Relaxed surfaces of Ni14Nb2Ta2TiTe (I-4m2)

Miller indices refer to the conventional cell with roughly a = 3.6 Å, c = 80.5 Å. A slab's termination, or an adsorbate's site, needn't be the most stable one. Unless it was free, the lattice is the bulk crystal's, which may come from another functional.

A (001) slab (4 Nb, 28 Ni, 4 Ta, 2 Te and 2 Ti atoms), relaxed in RPBE:
40
Lattice="3.6162 0 0 0 3.6162 0 0 0 52.6086" pbc="T T F"
Te 0 0 7.148
Ni 0 1.808 9.056
Ti 1.808 0 9.218
Ni 0 0 11.02
Ni 1.808 1.808 10.983
Ni 1.808 0 12.919
Ta 0 1.808 12.906
Ni 0 0 14.826
Ni 1.808 1.808 14.821
Ta 1.808 0 16.734
Ni 0 1.808 16.73
Ni 0 0 18.643
Ni 1.808 1.808 18.643
Ni 1.808 0 20.559
Nb 0 1.808 20.561
Ni 0 0 22.475
Ni 1.808 1.808 22.475
Nb 1.808 0 24.39
Ni 0 1.808 24.389
Ni 0 0 26.304
Ni 1.808 1.808 26.304
Ni 1.808 0 28.219
Nb 0 1.808 28.219
Ni 0 0 30.134
Ni 1.808 1.808 30.134
Nb 1.808 0 32.047
Ni 0 1.808 32.049
Ni 0 0 33.966
Ni 1.808 1.808 33.966
Ni 1.808 0 35.879
Ta 0 1.808 35.875
Ni 0 0 37.783
Ni 1.808 1.808 37.787
Ta 1.808 0 39.703
Ni 0 1.808 39.69
Ni 0 0 41.588
Ni 1.808 1.808 41.626
Ti 0 1.808 43.39
Ni 1.808 0 43.553
Te 0 0 45.461

A (001) slab with H added as an adsorbate (1 H, 8 Nb, 56 Ni, 8 Ta, 4 Te and 4 Ti atoms), relaxed in RPBE with the first 74 atoms held:
81
Lattice="3.6162 3.6162 0 -3.6162 3.6162 0 0 0 52.6086" pbc="T T F"
Te 0 0 5.898
Te 0 3.616 5.898
Ni 0 1.808 7.806
Ni 0 5.424 7.806
Ti -1.808 3.616 7.968
Ti 1.808 3.616 7.968
Ni -1.808 1.808 9.733
Ni 1.808 1.808 9.733
Ni 0 0 9.77
Ni 0 3.616 9.77
Ta 0 1.808 11.656
Ni -1.808 3.616 11.669
Ni 1.808 3.616 11.669
Ta 0 5.424 11.656
Ni 0 0 13.576
Ni -1.808 1.808 13.571
Ni 1.808 1.808 13.571
Ni 0 3.616 13.576
Ni 0 1.808 15.48
Ta -1.808 3.616 15.484
Ta 1.808 3.616 15.484
Ni 0 5.424 15.48
Ni 0 0 17.393
Ni -1.808 1.808 17.393
Ni 1.808 1.808 17.393
Ni 0 3.616 17.393
Nb 0 1.808 19.311
Ni -1.808 3.616 19.309
Ni 1.808 3.616 19.309
Nb 0 5.424 19.311
Ni 0 0 21.225
Ni -1.808 1.808 21.225
Ni 1.808 1.808 21.225
Ni 0 3.616 21.225
Ni 0 1.808 23.139
Nb -1.808 3.616 23.14
Nb 1.808 3.616 23.14
Ni 0 5.424 23.139
Ni 0 0 25.054
Ni -1.808 1.808 25.054
Ni 1.808 1.808 25.054
Ni 0 3.616 25.054
Nb 0 1.808 26.969
Ni -1.808 3.616 26.969
Ni 1.808 3.616 26.969
Nb 0 5.424 26.969
Ni 0 0 28.884
Ni -1.808 1.808 28.884
Ni 1.808 1.808 28.884
Ni 0 3.616 28.884
Ni 0 1.808 30.799
Nb -1.808 3.616 30.797
Nb 1.808 3.616 30.797
Ni 0 5.424 30.799
Ni 0 0 32.716
Ni -1.808 1.808 32.716
Ni 1.808 1.808 32.716
Ni 0 3.616 32.716
Ta 0 1.808 34.625
Ni -1.808 3.616 34.629
Ni 1.808 3.616 34.629
Ta 0 5.424 34.625
Ni 0 0 36.533
Ni -1.808 1.808 36.537
Ni 1.808 1.808 36.537
Ni 0 3.616 36.533
Ni 0 1.808 38.44
Ni 0 5.424 38.44
Ta -1.808 3.616 38.453
Ta 1.808 3.616 38.453
Ni 0 0 40.338
Ni 0 3.616 40.338
Ni -1.808 1.808 40.376
Ni 1.808 1.808 40.376
H -1.808 1.808 42.241
Ti 0.129 1.808 42.17
Ti -0.129 5.424 42.17
Ni -1.808 3.55 42.352
Ni 1.808 3.682 42.352
Te 0 0 44.241
Te 0 3.616 44.241

A (001) slab with S added as an adsorbate (8 Nb, 56 Ni, 1 S, 8 Ta, 4 Te and 4 Ti atoms), relaxed in RPBE with the first 74 atoms held:
81
Lattice="3.6162 3.6162 0 -3.6162 3.6162 0 0 0 52.6086" pbc="T T F"
Te 0 0 5.898
Te 0 3.616 5.898
Ni 0 1.808 7.806
Ni 0 5.424 7.806
Ti -1.808 3.616 7.968
Ti 1.808 3.616 7.968
Ni -1.808 1.808 9.733
Ni 1.808 1.808 9.733
Ni 0 0 9.77
Ni 0 3.616 9.77
Ta 0 1.808 11.656
Ni -1.808 3.616 11.669
Ni 1.808 3.616 11.669
Ta 0 5.424 11.656
Ni 0 0 13.576
Ni -1.808 1.808 13.571
Ni 1.808 1.808 13.571
Ni 0 3.616 13.576
Ni 0 1.808 15.48
Ta -1.808 3.616 15.484
Ta 1.808 3.616 15.484
Ni 0 5.424 15.48
Ni 0 0 17.393
Ni -1.808 1.808 17.393
Ni 1.808 1.808 17.393
Ni 0 3.616 17.393
Nb 0 1.808 19.311
Ni -1.808 3.616 19.309
Ni 1.808 3.616 19.309
Nb 0 5.424 19.311
Ni 0 0 21.225
Ni -1.808 1.808 21.225
Ni 1.808 1.808 21.225
Ni 0 3.616 21.225
Ni 0 1.808 23.139
Nb -1.808 3.616 23.14
Nb 1.808 3.616 23.14
Ni 0 5.424 23.139
Ni 0 0 25.054
Ni -1.808 1.808 25.054
Ni 1.808 1.808 25.054
Ni 0 3.616 25.054
Nb 0 1.808 26.969
Ni -1.808 3.616 26.969
Ni 1.808 3.616 26.969
Nb 0 5.424 26.969
Ni 0 0 28.884
Ni -1.808 1.808 28.884
Ni 1.808 1.808 28.884
Ni 0 3.616 28.884
Ni 0 1.808 30.799
Nb -1.808 3.616 30.797
Nb 1.808 3.616 30.797
Ni 0 5.424 30.799
Ni 0 0 32.716
Ni -1.808 1.808 32.716
Ni 1.808 1.808 32.716
Ni 0 3.616 32.716
Ta 0 1.808 34.625
Ni -1.808 3.616 34.629
Ni 1.808 3.616 34.629
Ta 0 5.424 34.625
Ni 0 0 36.533
Ni -1.808 1.808 36.537
Ni 1.808 1.808 36.537
Ni 0 3.616 36.533
Ni 0 1.808 38.44
Ni 0 5.424 38.44
Ta -1.808 3.616 38.453
Ta 1.808 3.616 38.453
Ni 0 0 40.338
Ni 0 3.616 40.338
Ni -1.808 1.808 40.376
Ni 1.808 1.808 40.376
Ni -1.808 3.616 42.077
Ti 0 1.808 42.212
Ti 0 5.424 42.212
Ni 1.808 3.616 42.34
Te -3.555 3.616 44.332
Te -0.061 3.616 44.332
S 1.808 3.616 46.05

A (001) slab with S added as an adsorbate (8 Nb, 56 Ni, 1 S, 8 Ta, 4 Te and 4 Ti atoms), relaxed in RPBE with the first 74 atoms held:
81
Lattice="3.6162 3.6162 0 -3.6162 3.6162 0 0 0 52.6086" pbc="T T F"
Te 0 0 5.898
Te 0 3.616 5.898
Ni 0 1.808 7.806
Ni 0 5.424 7.806
Ti -1.808 3.616 7.968
Ti 1.808 3.616 7.968
Ni -1.808 1.808 9.733
Ni 1.808 1.808 9.733
Ni 0 0 9.77
Ni 0 3.616 9.77
Ta 0 1.808 11.656
Ni -1.808 3.616 11.669
Ni 1.808 3.616 11.669
Ta 0 5.424 11.656
Ni 0 0 13.576
Ni -1.808 1.808 13.571
Ni 1.808 1.808 13.571
Ni 0 3.616 13.576
Ni 0 1.808 15.48
Ta -1.808 3.616 15.484
Ta 1.808 3.616 15.484
Ni 0 5.424 15.48
Ni 0 0 17.393
Ni -1.808 1.808 17.393
Ni 1.808 1.808 17.393
Ni 0 3.616 17.393
Nb 0 1.808 19.311
Ni -1.808 3.616 19.309
Ni 1.808 3.616 19.309
Nb 0 5.424 19.311
Ni 0 0 21.225
Ni -1.808 1.808 21.225
Ni 1.808 1.808 21.225
Ni 0 3.616 21.225
Ni 0 1.808 23.139
Nb -1.808 3.616 23.14
Nb 1.808 3.616 23.14
Ni 0 5.424 23.139
Ni 0 0 25.054
Ni -1.808 1.808 25.054
Ni 1.808 1.808 25.054
Ni 0 3.616 25.054
Nb 0 1.808 26.969
Ni -1.808 3.616 26.969
Ni 1.808 3.616 26.969
Nb 0 5.424 26.969
Ni 0 0 28.884
Ni -1.808 1.808 28.884
Ni 1.808 1.808 28.884
Ni 0 3.616 28.884
Ni 0 1.808 30.799
Nb -1.808 3.616 30.797
Nb 1.808 3.616 30.797
Ni 0 5.424 30.799
Ni 0 0 32.716
Ni -1.808 1.808 32.716
Ni 1.808 1.808 32.716
Ni 0 3.616 32.716
Ta 0 1.808 34.625
Ni -1.808 3.616 34.629
Ni 1.808 3.616 34.629
Ta 0 5.424 34.625
Ni 0 0 36.533
Ni -1.808 1.808 36.537
Ni 1.808 1.808 36.537
Ni 0 3.616 36.533
Ni 0 1.808 38.44
Ni 0 5.424 38.44
Ta -1.808 3.616 38.453
Ta 1.808 3.616 38.453
Ni 0 0 40.338
Ni 0 3.616 40.338
Ni -1.808 1.808 40.376
Ni 1.808 1.808 40.376
Ti 0.001 1.822 42.144
Ti 0 5.41 42.139
Ni -1.845 3.616 42.291
Ni 1.845 3.617 42.291
Te 0.003 3.613 44.207
Te 0.001 7.222 44.216
S 0.028 3.67 46.493
